Relaxed point defects in Mo5C2 (C2/c)

Each is one defect in a periodic cell, named by the atoms that it adds and removes. Nearby atoms may have rearranged, and its site needn't be the most stable one. Unless it was free, the lattice is the bulk crystal's, which may come from another functional.

One interstitial Ni atom (C20Mo50Ni), relaxed in r2SCAN with the lattice free:
71
Lattice="-7.9365 2.5838 5.414 6.5726 7.8387 0.0069 -5.1005 7.7767 -5.3643" pbc="T T T"
Mo 0.102 13.392 -5.086
Mo -5.429 7.887 -4.296
C -0.778 11.685 -4.243
C -3.653 9.116 -3.754
Mo -1.636 9.92 -3.511
Mo -1.603 15.128 -3.492
Mo -4.088 11.213 -3.091
Mo 2.108 13.456 -2.998
Ni -5.331 9.412 -2.585
Mo -0.615 7.313 -2.34
Mo -7.532 9.829 -2.326
Mo -0.58 12.518 -2.321
Mo 3.131 10.894 -1.864
Mo -3.332 8.204 -1.841
Mo -3.409 13.557 -1.808
C -1.471 9.093 -1.568
C -1.458 14.285 -1.553
C -1.511 3.85 -1.533
C -8.039 11.687 -1.537
Mo 0.367 4.8 -1.315
Mo 0.375 10.021 -1.317
Mo -6.143 12.574 -1.295
Mo -6.167 7.333 -1.237
C -4.262 6.471 -1.091
C 2.258 9.128 -1.117
C -4.236 11.749 -1.071
C -4.242 16.897 -1.076
Mo 4.164 8.286 -0.866
Mo -2.358 5.635 -0.789
Mo -8.914 8.225 -0.766
Mo -2.338 10.87 -0.776
Mo -8.88 13.441 -0.78
Mo 1.382 7.368 -0.363
Mo -5.15 4.719 -0.335
Mo -5.145 15.144 -0.314
Mo -5.124 10.013 -0.218
Mo -1.349 3.029 0.402
Mo -1.345 8.277 0.367
Mo -7.851 10.857 0.388
Mo -1.317 13.485 0.392
Mo 2.455 4.838 0.755
Mo -4.13 7.321 0.837
Mo 2.406 9.97 0.808
Mo -10.652 9.921 0.858
Mo -4.093 12.538 0.869
C -2.213 1.243 1.054
C -2.224 6.501 1.123
C -8.741 9.082 1.157
C -2.187 11.718 1.155
Mo -0.304 5.666 1.321
Mo -6.857 8.171 1.336
Mo -0.299 10.835 1.335
Mo -6.815 13.397 1.37
C -5.005 3.914 1.598
C 1.574 6.581 1.585
C -4.978 9.109 1.619
C -4.928 14.323 1.61
Mo -3.079 4.725 1.889
Mo -9.576 7.295 1.943
Mo -3.044 9.931 1.88
Mo 0.696 8.325 2.341
Mo -5.872 5.681 2.356
Mo -5.856 10.889 2.371
Mo -2.025 7.31 3.048
Mo -2.01 12.525 3.102
Mo -4.853 8.273 3.513
Mo -4.921 3.109 3.554
C -2.93 9.07 3.788
Mo -1.04 9.985 4.024
C -5.693 6.483 4.284
Mo -6.551 4.702 5.062
